Relaxed crystal structures

La2ZnO2S2 (P42/nmc), relaxed in r2SCAN:
{"group": "P4_2/nmc", "origin": 2, "cell": {"a": 3.963, "c": 17.2}, "sites": [["La", "4d", 0.25, 0.25, 0.074], ["Zn", "2a", 0.75, 0.25, 0.75], ["S", "4d", 0.25, 0.25, 0.3287], ["O", "4c", 0.75, 0.25, -0.0014]]}
